Relaxed structures from a DFT study of these cases:
- an O vacancy with added 2 H near the interface of amorphous HfO2 on amorphous InGaZnO4
- an O vacancy near the interface of amorphous HfO2 on amorphous InGaZnO4

They can include metastable forms and reference structures, such as a clean host or a free molecule. Learned potentials proposed many of the starting structures, and made any amorphous part.

A periodic cell (Ga20H2Hf40In20O159Zn20, charge +2), relaxed in r2SCAN:
261
Lattice="11 0 0 0 11 0 0 0 26.3517" pbc="T T T"
O 7.917 1.046 0.052
O 6.068 8.387 0.103
In 1.729 9.299 0.241
O 4.361 5.711 0.422
O 5.213 0.07 0.467
Ga 0.832 4.319 0.711
O 3.452 8.265 0.664
O 10.331 5.557 0.798
In 9.58 2.093 0.942
Zn 5.233 2.013 1.006
O 0.217 7.921 1.105
O 7.655 9.777 1.517
O 7.184 5.417 1.65
Zn 6.97 7.479 1.597
In 4.851 9.56 1.829
In 1.897 1.017 1.93
In 9.705 9.516 1.867
O 0.749 10.269 1.856
O 0.73 2.804 1.967
O 1.82 5.351 1.971
Zn 7.269 0.589 2.055
O 3.66 2.136 2.207
Ga 8.998 5.493 2.193
In 3.641 6.593 2.201
O 8.785 7.438 2.29
O 6.623 2.412 2.365
Ga 0.67 6.772 2.488
O 9.226 3.652 2.637
O 9.25 0.851 2.691
O 5.359 7.737 2.792
O 3.215 10.433 2.848
Zn 2.947 3.774 2.851
Zn 6.212 4.211 2.887
O 2.009 7.818 3.132
O 4.515 4.869 3.435
O 5.862 10.851 3.398
O 10.459 5.914 3.609
Ga 1.624 9.604 3.586
Zn 4.248 0.936 3.728
Zn 8.142 2.435 3.842
In 0.101 3.829 3.78
O 10.343 9.269 3.93
O 1.24 0.599 4.102
O 7.638 5.963 4.506
In 9.114 7.575 4.499
In 10.21 0.363 4.612
O 2.001 3.965 4.553
In 5.779 7.161 4.769
Ga 6.848 10.347 4.835
O 3.662 6.776 4.965
O 7.294 8.619 4.993
O 6.795 3.234 5.059
O 8.191 0.626 5.249
O 10.235 2.626 5.21
O 3.769 1.724 5.421
O 2.058 9.413 5.45
In 3.672 4.743 5.501
Ga 7.284 4.796 5.889
In 2.037 0.605 6.096
Zn 5.487 2.095 6.081
Ga 2.986 7.978 6.13
O 5.995 0.024 6.34
O 5.64 5.559 6.34
O 9.953 7.523 6.435
O 10.961 10.772 6.532
O 4.752 8.415 6.721
Zn 0.384 8.835 6.75
Ga 10.695 3.065 6.941
Ga 7.8 0.909 7.087
O 8.448 4.863 7.313
O 1.826 7.461 7.445
O 3.283 4.421 7.534
O 0.148 4.771 7.454
Ga 9.831 6.096 7.531
Ga 4.89 10.087 7.471
O 1.049 1.919 7.638
O 6.532 2.144 7.728
O 3.17 10.708 7.719
O 9.26 2.144 7.758
Zn 5.52 6.922 7.758
Zn 1.81 5.626 8.086
O 8.491 10.623 8.211
In 10.434 0.463 8.526
O 7.175 7.226 8.693
In 7.901 3.423 8.886
O 0.593 9.632 8.866
Ga 4.45 4.427 8.984
Zn 2.261 2.207 9.058
O 5.765 10.301 9.063
O 4.46 6.348 9.312
O 10.264 6.795 9.277
In 7.551 9.118 9.267
Ga 2.405 9.959 9.262
Zn 5.642 1.306 9.43
O 4.097 2.649 9.54
O 6.232 4.53 9.49
O 3.65 8.808 9.963
O 2.245 5.469 10.112
Ga 10.859 8.434 10.064
O 2.296 0.446 10.296
O 7.212 2.039 10.377
O 9.235 4.034 10.405
O 10.08 1.13 10.55
In 6.321 6.419 10.518
Ga 3.114 7.093 10.575
O 9.246 9.211 10.625
Ga 9.702 5.762 10.689
O 1.592 2.725 10.871
O 1.34 7.997 11.073
Ga 4.908 9.738 11.094
O 6.428 8.578 11.179
O 5.216 0.534 11.311
In 8.257 0.574 11.381
Ga 1.508 4.425 11.4
Zn 0.763 0.783 11.516
O 8.319 6.61 11.532
In 3.584 1.784 11.572
Zn 6.469 3.119 11.904
H 6.7 4.818 11.934
O 10.97 5.244 11.958
O 4.366 6.44 11.996
In 9.716 3.149 12.276
O 4.64 3.421 12.445
In 8.524 8.552 12.545
O 0.381 10.175 12.564
O 4.058 9.267 12.691
O 7.931 2.154 12.942
Ga 1.11 8.524 12.921
Ga 3.813 4.962 13.04
Zn 7.66 5.55 13.11
O 8.021 10.509 13.116
O 0.083 1.942 13.239
O 2.09 4.126 13.21
O 2.802 0.991 13.344
O 10.355 7.718 13.324
Zn 5.215 7.867 13.293
O 1.914 6.864 13.459
O 9.409 4.603 13.809
O 7.136 7.492 13.792
Hf 0.025 5.977 14.019
Zn 10.709 0.007 14.082
Zn 3.357 10.299 14.149
Hf 1.785 2.336 14.382
O 6.873 4.798 14.65
Hf 7.671 1.037 14.753
O 4.054 5.46 14.798
H 7.251 7.56 14.757
O 1.786 9.009 14.777
O 4.702 8.058 15.187
O 5.956 2.316 15.346
Hf 2.838 7.243 15.319
O 9.37 0.203 15.402
O 1.019 0.557 15.617
O 9.747 6.221 15.647
O 8.772 2.559 15.711
O 3.391 2.694 15.687
O 1.298 5.872 15.714
Hf 5.31 4.194 15.76
Hf 8.563 4.543 15.816
O 6.423 10.857 15.831
O 0.75 3.1 15.974
O 3.853 10.52 16.014
Hf 4.754 1.193 16.61
Hf 5.575 9.181 16.648
Hf 10.383 1.595 16.701
Hf 1.162 9.761 16.777
O 7.331 8.178 16.902
O 6.901 4.946 17.08
O 2.409 8.052 17.127
O 10.672 8.238 17.145
Hf 0.056 6.223 17.283
Hf 2.244 3.416 17.411
O 9.879 4.492 17.437
O 4.364 4.185 17.559
O 10.528 10.757 17.747
O 4.909 7.547 17.899
O 5.967 1.622 18.124
Hf 8.926 8.869 18.094
O 3.406 1.926 18.223
O 1.708 5.164 18.334
Hf 6.508 6.457 18.335
O 2.204 10.346 18.326
O 9.295 1.981 18.362
O 0.857 2.391 18.493
O 5.063 10.089 18.462
O 7.933 10.505 18.608
Hf 3.444 8.624 19.014
O 8.153 7.26 19.169
Hf 5.168 3.23 19.266
Hf 10.139 3.656 19.305
O 10.556 6.102 19.31
Hf 9.656 0.411 19.655
O 5.709 5.321 19.713
O 1.635 7.88 19.742
Hf 6.351 0.327 19.806
Hf 2.59 0.79 19.778
O 9.955 9.161 19.876
O 8.607 4.651 20.208
O 6.825 2.554 20.258
Hf 1.371 5.884 20.294
O 4.575 1.343 20.416
O 0.57 0.215 20.573
O 4.247 7.623 20.621
O 3.093 9.998 20.607
O 9.779 2.201 20.789
O 4.028 3.851 20.796
O 0.507 4.092 20.8
Hf 9.227 6.501 20.886
O 8.116 0.221 20.99
Hf 0.675 9.172 21.081
O 2.288 1.994 21.427
O 6.014 9.897 21.424
Hf 4.625 5.744 21.599
O 0.094 7.014 21.69
Hf 7.666 3.579 21.756
O 2.517 5.968 21.939
O 7.999 7.764 21.852
Hf 0.418 2.252 21.959
O 6.509 5.211 22.202
Hf 4.2 9.222 22.259
Hf 4.153 2.362 22.364
Hf 7.915 9.735 22.379
O 10.109 9.544 22.544
O 2.07 8.705 22.558
O 8.924 5.371 22.677
O 4.067 0.233 22.844
O 6.217 2.489 22.899
O 5.089 7.366 23.056
O 4.149 4.309 23.216
O 8.829 2.786 23.259
Hf 1.535 6.968 23.424
O 0.626 0.792 23.473
Hf 7.218 6.687 23.518
O 0.484 3.398 23.582
O 8.523 0.053 24.009
O 7.217 8.736 24.074
O 3.281 2.12 24.317
Hf 9.701 4.383 24.357
Hf 10.409 10.392 24.396
Hf 7.371 1.962 24.546
O 0.09 6.008 24.526
O 3.981 9.255 24.488
O 6.137 0.308 24.566
O 2.943 6.356 24.679
Hf 4.145 0.23 24.876
O 5.895 5.844 24.877
O 0.622 8.61 24.875
Hf 1.22 2.023 25.041
O 8.546 6.321 25.076
Hf 3.968 4.341 25.189
Hf 4.585 7.412 25.32
O 8.182 3.631 25.529
O 5.526 3.087 25.77
Hf 10.165 7.249 25.824
Hf 7.275 10.004 25.776
O 10.816 0.731 25.939
O 10.705 3.271 25.926
O 9.292 9.198 25.876
O 2.232 3.678 26.023
O 2.403 0.367 26.124
Zn 6.77 4.754 26.244

A periodic cell (Ga20H2Hf40In20O159Zn20, charge +2), relaxed in r2SCAN:
261
Lattice="11 0 0 0 11 0 0 0 26.3517" pbc="T T T"
O 7.926 1.03 0.049
O 6.081 8.383 0.086
In 1.739 9.295 0.243
O 4.386 5.695 0.41
O 5.221 0.071 0.464
O 3.464 8.256 0.65
Ga 0.855 4.319 0.714
O 10.348 5.556 0.802
In 9.575 2.102 0.929
Zn 5.236 2.013 0.992
O 0.232 7.921 1.106
O 7.662 9.767 1.512
O 7.197 5.418 1.638
Zn 6.991 7.48 1.572
In 4.857 9.556 1.815
In 1.901 1.02 1.926
In 9.716 9.52 1.856
O 0.758 10.269 1.86
Zn 7.27 0.58 2.044
O 0.757 2.817 1.982
O 1.837 5.359 1.971
O 3.669 2.142 2.199
Ga 9.008 5.495 2.195
In 3.649 6.59 2.171
O 6.631 2.41 2.345
O 8.8 7.441 2.279
Ga 0.685 6.777 2.492
O 9.239 3.656 2.63
O 9.251 0.857 2.684
O 5.37 7.732 2.759
O 3.223 10.434 2.836
Zn 2.957 3.771 2.869
Zn 6.205 4.208 2.853
O 2.023 7.825 3.135
O 4.525 4.887 3.436
O 5.869 10.844 3.396
O 10.472 5.922 3.612
Ga 1.639 9.611 3.589
Zn 4.257 0.93 3.709
Zn 8.152 2.427 3.817
In 0.11 3.836 3.781
O 10.346 9.277 3.929
O 1.24 0.604 4.102
O 7.668 5.967 4.46
In 9.123 7.589 4.488
In 10.206 0.365 4.607
O 2.007 3.989 4.565
In 5.79 7.158 4.718
Ga 6.848 10.35 4.843
O 6.803 3.234 5.025
O 3.681 6.811 4.976
O 7.29 8.618 4.991
O 10.226 2.625 5.196
O 8.188 0.632 5.25
O 3.757 1.733 5.385
In 3.677 4.779 5.51
O 2.074 9.438 5.458
Ga 7.293 4.801 5.828
Zn 5.46 2.132 6.037
In 2.034 0.643 6.096
Ga 3.006 8.007 6.146
O 5.996 0.049 6.344
O 5.669 5.582 6.291
O 9.946 7.542 6.435
O 10.968 10.775 6.531
O 4.75 8.472 6.743
Zn 0.397 8.843 6.729
Ga 10.658 3.064 6.929
Ga 7.753 0.934 7.084
O 8.401 4.9 7.3
O 0.104 4.775 7.422
O 1.813 7.475 7.434
O 3.296 4.475 7.534
Ga 9.803 6.117 7.527
Ga 4.886 10.135 7.496
O 1.009 1.937 7.646
O 6.468 2.2 7.692
Zn 5.595 6.954 7.677
O 3.178 10.805 7.735
O 9.214 2.168 7.754
Zn 1.77 5.625 8.027
O 8.483 10.623 8.16
In 10.409 0.457 8.503
O 7.223 7.249 8.664
In 7.815 3.481 8.809
O 0.625 9.647 8.891
Ga 4.263 4.532 9.145
O 5.774 10.387 9.079
Zn 2.042 2.289 9.194
O 4.506 6.482 9.222
O 10.264 6.733 9.28
In 7.575 9.15 9.257
Ga 2.405 10.087 9.272
Zn 5.549 1.41 9.413
O 3.93 2.698 9.607
O 6.124 4.513 9.668
O 2.404 5.429 10.016
Ga 10.931 8.366 10.033
O 3.657 8.948 9.959
O 7.255 1.955 10.226
O 2.235 0.542 10.365
Ga 3.171 7.179 10.432
O 10.092 1.01 10.537
O 8.986 4.019 10.529
In 6.305 6.521 10.48
O 9.305 9.082 10.588
Ga 9.669 5.713 10.7
O 1.107 2.812 10.892
O 1.429 7.909 11.034
O 6.486 8.697 11.129
Ga 4.959 9.852 11.057
In 8.253 0.54 11.35
O 5.191 0.676 11.31
Ga 1.695 4.424 11.45
O 8.223 6.514 11.543
Zn 0.718 0.577 11.599
In 3.542 1.858 11.615
Zn 6.975 3.274 11.62
O 0.051 5.258 11.816
O 4.55 6.702 11.894
In 10.082 3.048 12.137
O 3.461 3.979 12.094
H 6.359 4.572 12.281
In 8.689 8.472 12.535
O 0.332 9.941 12.564
O 4.188 9.415 12.704
O 8.033 2.091 12.849
Ga 1.153 8.323 12.903
Ga 3.688 5.511 13.027
Zn 7.699 5.45 13.118
O 8.078 10.43 13.061
O 2.783 1.048 13.347
O 10.965 1.589 13.304
O 10.471 7.489 13.255
Zn 5.408 8.096 13.3
O 2.144 6.625 13.365
O 1.258 3.966 13.6
O 9.409 4.456 13.725
O 7.244 7.521 13.795
Hf 0.109 5.671 13.998
Zn 10.524 10.759 14.047
Zn 3.344 10.321 14.143
Hf 1.611 2.217 14.492
Hf 7.597 1.01 14.633
O 6.897 4.87 14.72
O 1.844 8.818 14.698
O 4.083 5.44 14.806
H 7.374 7.585 14.759
O 5.876 2.313 15.235
O 4.75 8.055 15.174
O 9.184 0.02 15.389
Hf 2.909 7.205 15.41
O 0.879 0.349 15.573
O 9.797 6.062 15.589
O 8.68 2.442 15.691
O 3.284 2.61 15.718
O 1.35 5.858 15.739
O 6.313 10.839 15.719
Hf 5.321 4.178 15.769
Hf 8.573 4.45 15.815
O 3.724 10.499 16.035
O 0.651 2.838 16.232
Hf 4.711 1.159 16.57
Hf 10.217 1.346 16.614
Hf 5.62 9.15 16.654
Hf 1.197 9.689 16.797
O 7.372 8.18 16.89
O 6.91 4.852 17.122
O 10.694 8.162 17.12
O 2.481 8.041 17.164
Hf 0.038 6.149 17.265
Hf 2.244 3.317 17.502
O 4.342 4.144 17.548
O 9.815 4.478 17.484
O 10.49 10.628 17.749
O 4.95 7.516 17.895
O 5.983 1.602 18.064
Hf 8.973 8.86 18.099
O 3.467 1.843 18.204
O 1.664 5.097 18.347
Hf 6.547 6.415 18.333
O 9.456 1.936 18.362
O 5.08 10.071 18.445
O 2.158 10.336 18.362
O 7.955 10.498 18.606
O 1.103 2.371 18.89
Hf 3.483 8.634 19.045
Hf 5.206 3.201 19.245
O 8.18 7.237 19.162
Hf 10.212 3.636 19.326
O 10.581 6.109 19.309
Hf 9.679 0.378 19.706
O 5.728 5.301 19.705
O 1.669 7.868 19.748
Hf 6.365 0.318 19.791
Hf 2.554 0.843 19.779
O 9.972 9.142 19.897
O 6.866 2.524 20.225
O 8.653 4.624 20.202
Hf 1.39 5.88 20.297
O 4.596 1.341 20.404
O 0.563 0.198 20.621
O 4.28 7.618 20.619
O 3.083 9.997 20.622
O 9.775 2.204 20.807
O 4.053 3.83 20.775
O 0.481 4.141 20.887
Hf 9.257 6.479 20.882
O 8.127 0.213 20.997
Hf 0.72 9.157 21.091
O 6.032 9.885 21.406
O 2.314 1.97 21.5
Hf 4.653 5.721 21.594
Hf 7.713 3.546 21.739
O 0.121 7.015 21.695
O 8.019 7.744 21.842
O 2.549 5.963 21.934
Hf 0.437 2.261 21.971
O 6.541 5.185 22.184
Hf 4.219 9.222 22.257
Hf 4.183 2.347 22.359
Hf 7.937 9.71 22.377
O 2.094 8.691 22.575
O 10.123 9.533 22.552
O 8.949 5.355 22.678
O 4.102 0.225 22.844
O 6.256 2.47 22.88
O 5.114 7.349 23.051
O 4.179 4.294 23.204
O 8.855 2.776 23.271
Hf 1.556 6.949 23.423
O 0.633 0.791 23.485
Hf 7.243 6.663 23.505
O 0.511 3.393 23.602
O 8.536 0.04 24.01
O 7.241 8.718 24.067
O 3.313 2.114 24.328
Hf 9.725 4.374 24.364
Hf 10.424 10.387 24.396
Hf 7.387 1.952 24.545
O 0.112 5.999 24.533
O 4.005 9.244 24.48
O 6.154 0.298 24.564
O 2.968 6.334 24.673
Hf 4.163 0.22 24.875
O 5.919 5.826 24.865
O 0.636 8.602 24.878
Hf 1.241 2.014 25.051
O 8.566 6.304 25.075
Hf 3.989 4.324 25.178
Hf 4.609 7.398 25.3
O 8.217 3.606 25.55
O 5.557 3.078 25.755
Hf 10.182 7.241 25.826
Hf 7.295 9.993 25.766
O 10.828 0.729 25.949
O 10.732 3.267 25.937
O 9.307 9.191 25.879
O 2.256 3.671 26.029
O 2.417 0.355 26.123
Zn 6.798 4.745 26.232

A periodic cell (Ga20H2Hf40In20O159Zn20, charge +3, net moment 1 μB), relaxed in r2SCAN:
261
Lattice="11 0 0 0 11 0 0 0 26.3517" pbc="T T T"
O 7.886 0.98 0.112
O 6.09 8.372 0.127
In 1.739 9.282 0.228
O 4.379 5.703 0.426
O 5.219 0.067 0.461
Ga 0.863 4.331 0.718
O 3.462 8.253 0.661
O 10.336 5.556 0.806
In 9.548 2.151 0.918
Zn 5.212 2.025 0.987
O 0.221 7.921 1.105
Zn 6.944 7.416 1.61
O 7.624 9.802 1.563
O 7.182 5.381 1.686
In 4.844 9.547 1.809
In 9.731 9.539 1.841
In 1.894 1.025 1.915
O 0.783 10.262 1.856
Zn 7.252 0.609 2.012
O 0.758 2.825 1.982
O 1.828 5.365 1.983
O 3.668 2.135 2.192
Ga 9.01 5.496 2.195
In 3.657 6.575 2.213
O 8.766 7.459 2.242
O 6.672 2.406 2.305
Ga 0.684 6.789 2.494
O 9.238 3.652 2.642
O 9.239 0.832 2.652
O 5.362 7.744 2.801
Zn 2.943 3.762 2.861
O 3.251 10.442 2.859
Zn 6.25 4.181 2.984
O 2.026 7.83 3.126
O 5.912 10.914 3.345
O 4.52 4.84 3.435
O 10.444 5.939 3.594
Ga 1.662 9.613 3.582
Zn 4.252 0.948 3.72
In 0.11 3.846 3.784
Zn 8.221 2.432 3.894
O 10.318 9.274 3.904
O 1.249 0.6 4.091
O 7.635 5.994 4.503
In 9.11 7.595 4.497
In 10.223 0.346 4.603
O 1.999 3.972 4.561
In 5.775 7.195 4.794
Ga 6.867 10.379 4.81
O 3.662 6.774 4.942
O 6.783 3.283 4.982
O 7.296 8.653 4.959
O 8.2 0.663 5.229
O 10.213 2.631 5.19
O 3.772 1.745 5.399
O 2.07 9.419 5.44
In 3.675 4.748 5.505
Ga 7.285 4.819 5.886
In 2.043 0.61 6.094
Zn 5.487 2.113 6.066
Ga 2.985 7.974 6.114
O 5.983 0.041 6.293
O 5.641 5.57 6.335
O 9.953 7.528 6.427
O 10.968 10.769 6.517
O 4.763 8.412 6.691
Zn 0.389 8.832 6.767
Ga 10.691 3.065 6.931
Ga 7.809 0.917 7.082
O 8.454 4.857 7.297
O 0.149 4.772 7.429
O 1.831 7.454 7.428
Ga 4.899 10.09 7.44
O 3.287 4.425 7.532
Ga 9.834 6.098 7.524
O 1.051 1.922 7.619
O 6.542 2.164 7.688
O 3.177 10.703 7.703
O 9.263 2.143 7.751
Zn 5.512 6.926 7.767
Zn 1.808 5.622 8.089
O 8.502 10.607 8.168
In 10.437 0.455 8.519
O 7.175 7.229 8.683
O 0.601 9.623 8.849
In 7.902 3.427 8.884
Ga 4.448 4.426 8.989
O 5.781 10.317 9.02
Zn 2.252 2.209 9.055
O 4.457 6.349 9.313
O 10.27 6.788 9.27
In 7.551 9.123 9.256
Ga 2.414 9.96 9.255
Zn 5.631 1.303 9.417
O 4.095 2.644 9.527
O 6.233 4.533 9.484
O 3.658 8.811 9.962
O 2.244 5.466 10.111
Ga 10.863 8.432 10.059
O 2.285 0.449 10.281
O 7.204 2.032 10.356
O 9.235 4.032 10.403
O 10.078 1.119 10.533
In 6.324 6.424 10.515
Ga 3.112 7.093 10.578
O 9.248 9.209 10.611
Ga 9.701 5.761 10.686
O 1.589 2.725 10.866
O 1.343 7.998 11.069
Ga 4.903 9.731 11.111
O 6.431 8.587 11.162
O 5.205 0.526 11.293
In 8.256 0.58 11.376
Ga 1.504 4.424 11.402
Zn 0.757 0.785 11.511
O 8.318 6.61 11.526
In 3.576 1.781 11.568
Zn 6.466 3.122 11.887
H 6.699 4.819 11.933
O 10.965 5.242 11.959
O 4.364 6.441 11.996
In 9.714 3.158 12.284
O 4.636 3.42 12.426
In 8.52 8.556 12.534
O 0.384 10.175 12.559
O 4.057 9.262 12.704
O 7.925 2.158 12.931
Ga 1.108 8.523 12.92
Ga 3.812 4.957 13.036
Zn 7.655 5.551 13.11
O 8.018 10.513 13.107
O 0.078 1.942 13.239
O 2.088 4.121 13.21
O 2.798 0.992 13.346
O 10.349 7.723 13.321
Zn 5.205 7.855 13.308
O 1.909 6.864 13.461
O 9.404 4.607 13.815
O 7.131 7.495 13.783
Hf 0.017 5.983 14.02
Zn 10.703 0.002 14.075
Zn 3.348 10.301 14.156
Hf 1.78 2.335 14.387
Hf 7.662 1.039 14.746
O 6.872 4.806 14.656
H 7.252 7.559 14.747
O 4.051 5.459 14.793
O 1.783 9.006 14.783
O 4.7 8.052 15.201
O 5.952 2.32 15.342
Hf 2.833 7.239 15.321
O 9.361 0.199 15.395
O 1.007 0.546 15.617
O 8.763 2.555 15.714
O 3.385 2.692 15.69
O 1.293 5.869 15.716
O 9.742 6.222 15.652
Hf 5.307 4.198 15.761
Hf 8.559 4.542 15.821
O 6.421 10.859 15.836
O 0.744 3.079 15.996
O 3.852 10.521 16.021
Hf 4.755 1.195 16.608
Hf 10.367 1.575 16.691
Hf 5.572 9.182 16.654
Hf 1.155 9.754 16.778
O 7.329 8.182 16.92
O 6.897 4.947 17.087
O 2.406 8.05 17.133
O 10.668 8.235 17.154
Hf 0.053 6.222 17.285
Hf 2.243 3.408 17.421
O 9.876 4.494 17.445
O 4.359 4.184 17.561
O 10.513 10.749 17.752
O 4.907 7.551 17.913
O 5.97 1.622 18.128
Hf 8.928 8.874 18.104
O 3.416 1.921 18.221
O 1.704 5.159 18.341
Hf 6.512 6.463 18.337
O 2.193 10.345 18.331
O 9.312 1.985 18.372
O 0.887 2.382 18.546
O 5.057 10.089 18.476
O 7.931 10.509 18.624
Hf 3.437 8.629 19.014
O 8.158 7.26 19.18
Hf 5.166 3.231 19.261
Hf 10.147 3.66 19.308
O 10.559 6.099 19.319
Hf 9.646 0.415 19.668
O 5.704 5.325 19.717
Hf 6.341 0.324 19.808
Hf 2.57 0.802 19.768
O 1.632 7.879 19.752
O 9.957 9.165 19.893
O 8.611 4.652 20.217
O 6.815 2.548 20.271
Hf 1.374 5.88 20.295
O 4.564 1.339 20.419
O 0.554 0.23 20.591
O 4.241 7.633 20.635
O 3.057 9.998 20.619
O 9.75 2.218 20.816
O 4.022 3.849 20.792
O 0.506 4.093 20.815
Hf 9.232 6.502 20.889
O 8.109 0.222 21.006
Hf 0.687 9.178 21.085
O 2.284 1.993 21.436
O 6.009 9.89 21.437
Hf 4.629 5.739 21.592
Hf 7.68 3.568 21.749
O 0.096 7.016 21.703
O 2.52 5.964 21.944
O 7.997 7.76 21.861
Hf 0.414 2.252 21.955
O 6.513 5.195 22.201
Hf 4.196 9.21 22.251
Hf 4.143 2.357 22.352
Hf 7.916 9.731 22.382
O 2.065 8.699 22.58
O 10.098 9.558 22.563
O 8.929 5.372 22.694
O 4.053 0.225 22.843
O 6.213 2.478 22.911
O 5.1 7.35 23.067
O 4.153 4.303 23.211
O 8.787 2.803 23.309
Hf 1.529 6.957 23.419
O 0.618 0.793 23.487
Hf 7.224 6.663 23.511
O 0.466 3.396 23.585
O 8.505 0.05 24.048
O 7.226 8.716 24.087
O 3.283 2.121 24.319
Hf 9.7 4.376 24.384
Hf 10.404 10.403 24.407
O 0.084 6.011 24.542
O 3.992 9.242 24.495
O 6.126 0.293 24.558
Hf 7.318 1.972 24.556
O 2.951 6.347 24.683
Hf 4.129 0.221 24.862
O 5.905 5.815 24.884
O 0.595 8.617 24.888
Hf 1.221 2.032 25.043
O 8.535 6.274 25.105
Hf 3.984 4.334 25.178
Hf 4.59 7.392 25.313
O 8.234 3.552 25.645
O 5.561 3.063 25.74
Hf 7.254 9.984 25.748
Hf 10.15 7.241 25.84
O 10.744 3.294 25.936
O 9.275 9.206 25.929
O 10.792 0.761 25.955
O 2.259 3.676 26.032
O 2.393 0.358 26.117
Zn 6.8 4.742 26.255
